Relaxed structures: amorphous Nb40Ta37Ti23 oxide

A learned potential made each cell by melting and quenching, and DFT then relaxed it at 0 K.

A cell of the glass, with its volume free (Nb11O69Ta11Ti7), relaxed in r2SCAN+rVV10:
98
Lattice="11.0533 0 0 0 11.0533 0 0 0 11.0533" pbc="T T T"
O 1.996 8.228 0.011
O 1.944 4.092 0.165
O 3.76 10.869 0.47
O 6.321 8.156 0.586
O 9.791 4.988 0.668
O 3.815 5.958 0.999
O 10.461 8.315 0.95
O 3.898 2.751 1.116
Nb 5.505 4.43 1.167
O 6.841 5.746 1.258
O 5.801 0.497 1.498
Ti 7.615 1.377 1.5
O 1.422 10.128 1.481
O 9.167 10.816 1.483
O 9.005 2.512 1.572
O 6.543 3 1.551
O 1.473 6.448 1.824
Ti 1.936 3.204 1.857
Ti 1.064 8.491 1.997
Ta 4.003 0.889 2.275
O 2.174 1.437 2.332
Nb 9.659 4.131 2.343
Nb 6.613 7.321 2.388
O 0.256 3.448 2.663
Ta 3.221 6.324 2.795
O 7.895 8.644 2.751
O 4.954 4.978 2.933
O 4.83 7.684 3.008
O 2.663 4.306 3.056
O 9.995 6.079 3.102
O 7.6 0.577 3.292
O 2.523 8.138 3.291
Ta 8.822 10.27 3.348
O 3.992 10.416 3.336
O 10.732 8.848 3.433
O 4.609 2.155 3.602
O 8.464 4.076 3.8
O 7.047 6.269 3.869
O 10.122 0.214 4.426
Nb 4.323 3.799 4.442
Nb 10.303 7.251 4.431
Ta 4.155 8.977 4.615
O 3.467 5.873 4.703
O 0.859 6.614 5.013
O 8.6 9.384 5.172
O 5.978 3.97 5.256
Ta 7.613 4.992 5.316
O 5.853 8.547 5.272
O 8.86 6.638 5.524
O 3.118 3.186 5.69
O 4.168 10.533 5.866
O 2.947 8.41 5.957
Nb 10.206 10.365 6.063
Ti 7.35 7.877 6.207
O 1.053 10.425 6.215
Nb 2.325 6.366 6.332
O 8.775 3.843 6.41
O 10.437 8.425 6.533
O 6.729 6.186 6.569
O 0.333 2.471 6.878
O 1.534 4.847 6.935
O 4.064 5.987 7.062
Ta 2.723 10.441 7.059
Ti 2.072 2.983 7.169
O 9.639 0.528 7.288
O 2.67 1.18 7.421
Ta 9.597 2.591 7.527
O 1.589 7.384 7.796
O 7.46 8.46 7.844
O 5.787 3.836 8
O 9.634 5.999 8.086
O 7.794 2.027 8.173
Nb 10.81 7.449 8.168
O 3.098 3.593 8.625
Nb 4.757 5.355 8.633
O 2.662 9.904 8.914
O 10.008 3.529 9.048
O 5.817 6.719 9.233
Ta 6.608 2.776 9.348
O 10.525 8.782 9.32
O 3.17 6.036 9.55
O 5.698 9.808 9.626
O 4.921 1.66 9.693
Ta 9.307 5.279 9.915
Nb 6.91 8.237 9.855
O 7.708 4.151 10.049
O 0.268 6.165 9.961
O 8.339 6.882 10.158
O 8.253 9.619 10.25
O 2.239 1.359 10.297
Ti 3.245 2.831 10.296
O 5.015 4.133 10.359
O 0.204 10.94 10.38
Ta 2.053 10.471 10.646
Ti 5.524 0.186 10.66
O 7.214 1.208 10.677
Ta 1.943 6.293 10.894
Nb 9.912 9.748 11.019

A cell of the glass, with its volume free (Nb12O69Ta10Ti7), relaxed in r2SCAN+rVV10:
98
Lattice="11.1612 0 0 0 11.1612 0 0 0 11.1612" pbc="T T T"
O 9.697 0.423 0.419
O 3.932 1.783 0.379
O 6.446 9.159 0.421
O 4.386 7.286 0.494
O 1.125 1.796 0.672
O 1.713 4.403 0.914
O 7.226 3.714 0.958
Ti 5.554 2.765 1.134
O 10.029 3.381 1.097
O 9.188 9.332 1.326
Ta 2.582 2.599 1.557
O 4.213 10.041 1.575
Nb 8.666 4.925 1.653
O 7.84 6.627 1.737
O 10.407 5.853 1.784
Ta 7.439 8.507 1.812
O 4.28 3.689 1.915
O 5.881 1.32 2.223
Ti 9.215 10.994 2.315
Nb 0.783 5.104 2.487
O 8.573 1.514 2.68
Nb 4.592 0.136 2.871
O 3.062 1.211 2.929
O 1.799 6.487 3.03
O 7.623 10.194 2.967
O 1.716 3.365 3.204
O 6.182 8.194 3.186
O 8.512 4.197 3.305
O 10.664 10.829 3.354
Nb 8.758 2.365 4.32
O 10.623 2.625 4.273
O 0.143 4.968 4.386
O 5.131 10.439 4.413
O 0.134 8.072 4.565
O 8.539 8.666 4.783
Nb 6.71 9.124 4.828
Ti 1.326 6.684 4.932
O 6.871 2.085 4.987
Ti 0.001 10.966 5.101
Ta 1.146 3.218 5.156
O 1.753 10.237 5.152
O 9.287 0.803 5.441
O 2.421 4.937 5.395
O 8.926 6.364 5.589
O 2.693 7.653 5.61
O 6.097 7.703 5.848
O 0.817 1.32 5.902
Ta 9.966 7.963 5.92
O 8.513 3.628 5.988
O 5.079 3.889 6.309
Ta 9.865 4.923 6.399
O 0.153 6.448 6.426
O 10.305 9.935 6.377
O 7.164 10.24 6.395
O 2.619 2.759 6.513
Ta 2.637 9.316 6.556
Nb 6.596 2.765 6.721
O 0.161 3.68 6.697
Ti 3.424 4.474 6.812
Ti 8.559 11.127 7.039
O 4.383 9.13 7.142
O 7.8 1.47 7.549
Ti 5.461 7.57 7.589
O 2.273 10.978 7.686
Nb 1.512 1.462 7.847
O 1.428 8.502 7.805
O 5.274 1.725 7.856
O 4.492 6.041 7.932
O 9.73 7.895 7.886
O 7.076 3.984 8.2
O 2.075 4.729 8.172
O 9.513 5.202 8.159
O 7.164 7.016 8.302
O 8.836 10.54 8.891
O 0.105 1.277 8.986
O 2.818 2.058 9.127
Ta 8.795 6.791 9.111
O 5.064 8.07 9.41
Nb 4.551 1.406 9.53
Ta 1.273 8.161 9.616
O 2.611 6.793 9.747
O 0.252 3.695 9.944
Nb 1.594 5.002 9.906
O 4.765 10.785 9.914
O 8.851 2.519 10.009
Ta 7.479 3.824 9.997
O 0.216 6.574 9.964
Ta 4.528 6.162 10.087
O 0.05 9.523 10.222
O 3.484 4.576 10.333
O 5.974 2.49 10.354
O 6.085 5.259 10.355
O 8.728 8.148 10.426
Nb 9.461 9.937 10.488
O 8.637 5.309 10.553
O 2.618 9.148 10.572
Nb 10.552 2.269 10.895
Nb 4.474 9.108 11.03

A cell of the glass, with its volume free (Nb12O72Ta12Ti6), relaxed in r2SCAN+rVV10:
102
Lattice="11.2447 0 0 0 11.2447 0 0 0 11.2447" pbc="T T T"
Nb 6.726 2.669 0.003
Ti 1.36 2.316 0.084
O 9.695 10.595 0.303
O 10.305 7.55 0.401
Ta 11.239 5.608 0.681
O 5.234 1.592 0.77
O 0.567 3.814 0.811
O 4.712 7.208 0.847
O 7.468 7.628 0.897
O 4.291 9.931 0.874
O 8.018 1.724 0.959
O 1.73 6.477 0.978
Ta 5.953 8.843 0.953
O 2.108 0.977 1.069
O 6.47 4.315 1.112
O 9.397 5.33 1.154
Nb 3.885 0.427 1.315
O 7.022 10.372 1.431
Ti 8.576 0.047 1.529
O 4.094 4.805 1.456
Ta 8.961 7.109 1.888
Ta 3.152 6.356 2.207
O 10.972 6.527 2.603
O 9.361 8.764 2.769
O 5.826 8.581 2.89
O 9.567 0.043 3.019
Ta 5.616 4.28 3.004
O 3.938 0.296 3.135
O 4.442 2.922 3.122
O 3.263 7.989 3.165
O 4.867 6.048 3.433
O 7.125 3.171 3.465
O 8.004 6.503 3.472
O 2.076 5.474 3.556
O 1.965 2.137 3.67
O 11.094 4.366 4.095
Nb 4.862 7.927 4.344
Ta 9.732 9.861 4.33
Nb 0.417 6.611 4.353
O 0.096 8.404 4.547
Ta 3.744 1.671 4.564
Ti 1.61 3.582 4.59
O 8.084 10.672 4.997
O 5.66 1.455 5.064
O 5.694 4.223 5.133
O 9.025 2.401 5.235
O 10.032 6.169 5.315
O 5.387 9.545 5.321
O 10.946 11.073 5.294
Ta 7.11 2.712 5.361
Ta 8.127 6.737 5.375
O 6.135 6.848 5.428
O 8.822 8.43 5.405
O 3.164 3.269 5.503
Nb 10.027 4.032 5.618
O 8.119 4.694 5.554
O 3.404 7.695 5.725
O 3.258 0.449 5.92
O 0.385 2.747 5.878
O 1.235 5.721 6.007
Nb 6.677 10.548 6.267
Ti 6.105 5.101 6.742
Nb 11.011 1.001 6.75
O 7.355 1.122 6.871
O 6.913 3.47 7.301
O 10.39 4.637 7.375
O 7.443 6.491 7.404
Nb 3.361 8.092 7.527
O 7.247 9.398 7.521
O 4.601 5.013 7.64
O 1.391 1.037 7.746
O 9.727 2.171 7.719
O 5.184 11.021 7.684
Nb 3.188 0.47 7.832
Nb 0.702 5.692 7.81
O 2.709 9.796 7.843
O 10.825 7.281 7.918
O 10.424 10.904 7.899
O 3.93 2.234 8.051
O 5.079 7.949 8.177
O 2.16 6.977 8.325
O 1.843 4.269 8.378
Nb 8.014 2.037 8.486
Ti 6.893 7.728 8.743
Ta 3.611 3.882 8.956
O 8.682 0.508 9.423
O 8.619 8.135 9.453
Ti 5.533 10.935 9.464
O 6.404 1.322 9.691
Ta 10.397 7.78 9.701
O 3.839 0.104 9.787
O 0.087 9.404 9.808
O 7.973 3.303 9.921
Nb 10.407 11.104 9.869
O 11.218 5.89 10.001
O 6.398 6.437 9.969
O 5.287 3.744 10.146
O 3.612 5.572 10.076
O 6.146 9.313 10.234
O 0.182 1.354 10.275
O 2.725 2.871 10.418
Ta 5.147 5.524 11.081

A cell of the glass, with its volume free (Nb12O69Ta10Ti7), relaxed in r2SCAN+rVV10:
98
Lattice="10.8366 0 0 0 10.8366 0 0 0 10.8366" pbc="T T T"
O 2.425 0.572 0.237
Nb 8.467 2.385 0.322
Nb 8.991 9.99 0.713
Ta 0.411 4.023 0.752
O 4.599 10.102 1.099
O 6.894 2.845 1.213
O 7.319 9.631 1.21
O 8.458 6.197 1.342
O 0.139 10.661 1.291
Ta 3.839 0.914 1.409
O 1.598 3.062 1.748
O 5.148 4.857 1.744
Ta 6.357 6.333 1.816
O 4.91 7.619 1.797
O 8.844 1.083 1.948
O 9.421 3.414 1.915
O 0.029 5.464 1.945
O 2.703 6.156 2.155
O 3.991 2.612 2.644
O 9.602 9.185 2.603
Nb 5.672 9.347 2.573
Ta 5.793 3.383 2.739
O 5.593 0.72 2.835
O 2.496 0.544 2.875
O 1.86 8.68 2.854
O 7.254 4.949 3.044
Ta 9.245 5.232 2.959
O 7.043 7.751 2.976
Nb 0.876 10.201 3.061
Nb 3.288 7.307 3.295
Ta 9.378 2.106 3.528
O 0.372 1.645 3.618
Ti 2.14 2.532 3.557
O 7.345 2.43 3.716
O 4.389 9.144 3.809
Ti 8.514 8.508 3.865
O 7.083 9.874 3.956
O 5.068 6.419 4.156
O 9.191 6.678 4.196
Ti 6.696 0.795 4.319
O 9.603 3.893 4.296
O 1.662 4.128 4.258
O 5.482 3.822 4.609
O 0.179 10.069 4.73
O 8.757 0.747 4.788
O 2.513 6.735 4.918
O 3.008 2.136 5.245
Ti 5.779 5.639 5.548
O 8.826 9.017 5.591
O 5.508 1.177 5.667
Ta 1.834 5.201 5.859
O 0.085 6.012 5.892
O 7.248 7.09 5.905
Ti 4.484 3.02 6.037
O 7.623 4.727 5.997
O 3.806 4.705 6.063
Nb 9.091 6.029 6.348
Nb 9.733 10.683 6.346
O 0.297 1.118 6.403
O 5.728 9.432 6.513
O 1.505 3.563 6.909
O 3.01 0.062 7.012
Ti 4.795 0.065 7.04
O 8.707 1.909 7.077
Ta 7.307 8.623 7.147
Nb 1.898 1.724 7.164
O 6.066 3.225 7.251
O 5.238 6.225 7.253
O 0.036 9.381 7.296
O 9.551 4.598 7.5
Nb 7.989 3.448 7.6
O 2.029 6.095 7.725
O 9.072 7.436 7.724
O 8.397 10.147 7.687
O 3.828 2.44 7.801
O 5.572 0.652 8.552
O 6.549 7.973 8.692
O 7.524 5.442 8.826
O 1.357 1.45 8.892
Nb 10.463 8.533 8.909
Ta 5.324 2.509 9.134
Nb 5.515 6.223 9.064
O 7.323 2.777 9.426
O 5.075 4.42 9.451
Nb 1.984 6.455 9.459
O 1.414 8.293 9.493
O 10.522 6.535 9.58
O 3.808 6.808 9.767
O 10.427 10.247 9.791
Ta 8.679 6.156 10.18
O 1.572 4.786 10.325
O 9.017 8.304 10.413
Ti 0.738 0.73 10.475
O 8.363 0.658 10.46
O 9.323 4.376 10.51
O 4.652 1.998 10.826
O 10.562 2.268 10.81
O 6.618 6.552 10.78

A cell of the glass, with its volume free (Nb11O69Ta11Ti7), relaxed in r2SCAN+rVV10:
98
Lattice="11.1548 0 0 0 11.1548 0 0 0 11.1548" pbc="T T T"
Ti 9.606 7.645 0.09
O 0.608 7.964 0.291
O 0.16 3.518 0.825
O 5.592 7.924 0.768
O 8.713 0.549 1.125
Ta 9.942 4.671 1.143
O 8.442 6.661 1.144
Ti 4.804 3.967 1.35
O 1.672 5.981 1.299
O 5.05 2.109 1.401
O 0.42 0.312 1.492
O 4.732 10.501 1.483
Nb 1.544 1.958 1.608
Ta 10.039 10.494 1.642
O 2.834 3.496 1.717
O 10.019 8.469 1.953
Nb 0.665 7.465 2.199
Ti 5.618 8.935 2.3
O 8.993 3.65 2.408
O 6.336 4.142 2.381
O 4.182 5.491 2.359
O 2.888 1.035 2.45
O 10.462 5.989 2.51
Nb 4.909 0.744 2.615
Ti 2.606 4.989 2.813
O 1.611 8.902 2.901
Ti 8.545 7.062 3.022
O 7.119 8.119 3.058
O 6.54 10.615 3.053
O 0.524 2.493 3.19
O 4.205 8.686 3.394
O 9.436 10.623 3.456
O 6.555 1.854 3.631
Ta 7.589 3.687 3.675
O 1.594 6.434 3.687
O 7.999 5.594 3.894
Ta 7.893 0.426 4.044
O 8.97 2.094 4.299
O 9.695 7.853 4.385
Ta 2.789 9.592 4.38
O 4.157 11.139 4.463
O 2.659 4.348 4.611
O 1.141 10.707 4.565
Ta 10.886 2.411 4.893
O 4.125 6.288 5.201
Ti 2.203 6.27 5.415
O 4.333 2.426 5.47
O 2.49 8.178 5.521
O 10.637 4.068 5.6
O 7.445 3.78 5.656
O 7.611 10.995 5.723
O 1.451 2.149 5.81
O 10.42 0.889 6.05
O 0.364 6.656 6.127
O 5.559 8.968 6.084
Ta 9.899 7.803 6.175
Ta 4.166 0.702 6.384
Ta 2.934 3.338 6.427
O 2.746 10.53 6.429
Nb 0.7 10.895 6.404
Nb 5.077 7.179 6.491
O 1.842 4.969 6.793
O 6.612 6.192 6.814
O 8.26 8.586 6.753
O 10.996 9.282 6.764
O 9.306 6.112 6.982
Ti 7.786 4.79 7.059
Nb 6.932 9.869 7.255
O 5.653 0.251 7.365
Nb 11.054 5.062 7.391
O 3.192 1.772 7.599
O 4.038 4.234 7.842
O 3.909 6.853 7.844
O 9.412 3.984 8.082
O 0.904 0.379 8.275
O 0.707 3.37 8.27
O 6.962 3.907 8.472
O 6.007 8.853 8.642
O 8.162 10.618 8.56
O 0.444 6.21 8.75
Nb 0.604 1.858 9.318
Nb 4.034 5.391 9.329
Nb 8.306 3.114 9.51
O 5.773 6.329 9.611
O 9.928 1.768 9.71
O 8.322 7.697 9.931
O 2.322 4.677 10.039
O 7.33 1.61 10.107
O 3.038 7.064 10.112
Ta 6.468 7.918 10.23
Nb 8.152 11.049 10.408
Ta 1.419 6.277 10.477
O 1.719 1.74 10.824
O 4.849 4.369 10.783
O 10.459 5.991 10.889
O 6.868 9.921 10.908
O 8.546 4.141 10.977
O 9.667 9.752 10.977

A cell of the glass, with its volume free (Nb13O72Ta11Ti6), relaxed in r2SCAN+rVV10:
102
Lattice="11.2691 0 0 0 11.2691 0 0 0 11.2691" pbc="T T T"
O 3.426 1.763 0.117
O 5.796 8.441 0.247
Ta 2.028 5.151 0.328
O 1.661 7.05 0.324
O 10.286 7.384 0.286
Nb 7.213 5.5 0.782
Ti 2.186 8.755 1.024
O 8.026 3.913 1.125
Nb 9.25 8.722 1.062
Nb 1.759 1.743 1.233
O 6.305 1.809 1.19
O 1.484 3.583 1.279
O 5.417 5.776 1.404
O 1.913 10.606 1.418
O 10.322 10.109 1.586
O 7.929 7.08 1.681
O 7.622 9.682 1.924
Nb 5.853 9.251 1.978
O 2.748 5.681 2.071
O 3.692 8.316 2.079
O 5.039 10.849 2.333
O 0.394 1.169 2.451
O 3.246 1.698 2.635
Nb 5.105 1.574 2.687
Ta 4.276 6.532 2.669
O 0.973 8.514 2.706
Ta 0.58 10.575 2.848
O 9.644 7.993 2.93
O 5.364 3.397 3.208
O 5.92 7.823 3.266
O 7.346 5.364 3.434
Nb 8.088 7.115 3.763
O 6.233 1.18 4.205
O 4.443 5.652 4.276
Ta 11.133 7.725 4.268
O 1.647 10.935 4.346
Ti 6.015 4.59 4.447
O 10.798 9.73 4.437
O 1.282 6.585 4.725
O 9.608 6.528 4.759
O 7.779 8.527 5.046
O 4.239 0.111 5.185
O 6.74 3.274 5.616
O 9.618 3.266 5.565
O 1.635 2.74 5.794
O 6.381 5.903 5.835
O 10.965 0.635 6.003
Ta 5.76 1.397 6.027
O 2.52 9.106 5.987
Ta 0.801 10.202 5.979
O 4.277 2.627 6.136
O 0.134 8.226 6.174
O 6.243 10.716 6.345
Nb 11.153 2.395 6.426
O 5.241 8.454 6.507
Nb 4.042 10.155 6.512
Nb 1.507 6.728 6.746
Ta 7.226 9.15 6.745
O 2.27 0.169 6.801
O 3.407 6.358 6.795
Ta 8.259 3.217 6.894
O 0.7 5.244 7.114
Nb 2.762 1.966 7.165
Ta 5.229 6.544 7.175
O 7.268 1.621 7.32
O 8.719 10.026 7.483
O 4.474 0.664 7.717
O 7.364 7.387 7.66
O 9.76 2.495 7.909
O 0.52 10.059 7.914
O 8.195 4.715 7.991
O 0.874 2.171 8.116
O 5.313 4.783 8.063
O 3.671 9.456 8.409
O 1.481 7.601 8.617
O 3.408 2.773 8.806
Ti 8.444 6.375 8.752
O 6.563 9.644 8.79
O 10.097 6.979 8.869
O 5.137 7.231 9.028
Nb 1.777 9.607 9.206
Ta 8.31 10.599 9.338
O 10.009 0.237 9.45
O 2.403 0.122 9.536
Ti 4.785 3.966 9.519
Ti 10.642 1.882 9.632
O 5.676 2.246 9.72
Ta 4.111 0.962 9.839
Nb 5.023 8.908 9.845
Ti 0.215 7.08 10.136
O 7.516 0.674 10.322
O 0.575 5.256 10.349
O 9.128 2.629 10.432
O 7.849 6.297 10.447
O 5.047 10.83 10.524
O 3.538 4.873 10.576
O 0.719 9.111 10.646
O 8.644 9.267 10.56
O 6.319 4.263 10.659
O 3.249 8.927 10.773
O 0.631 1.662 10.953
Nb 7.281 2.513 11.01
